Relaxed surfaces of AuRhS2 (R-3m)

Miller indices refer to the conventional cell with roughly a = 3.5 Å, c = 20.9 Å. A slab's termination, or an adsorbate's site, needn't be the most stable one. Unless it was free, the lattice is the bulk crystal's, which may come from another functional.

A (01-12) slab (5 Au, 5 Rh and 10 S atoms), relaxed in r2SCAN:
20
Lattice="3.548 0 0 0 7.2609 0 0 0 27.4277" pbc="T T F"
S 0 3.262 7.303
Rh 1.774 1.904 7.936
Au 0 5.389 8.138
S 0 0.411 8.475
S 1.774 2.455 10.12
Au 1.774 4.713 10.594
Rh 0 1.064 10.756
S 1.774 6.881 11.405
S 0 1.595 13.075
Rh 1.774 0.163 13.714
Au 0 3.794 13.714
S 0 5.992 14.353
S 1.774 0.706 16.023
Rh 0 6.523 16.672
Au 1.774 2.875 16.834
S 1.774 5.132 17.307
S 0 7.176 18.952
Au 0 2.198 19.29
Rh 1.774 5.683 19.491
S 0 4.326 20.125
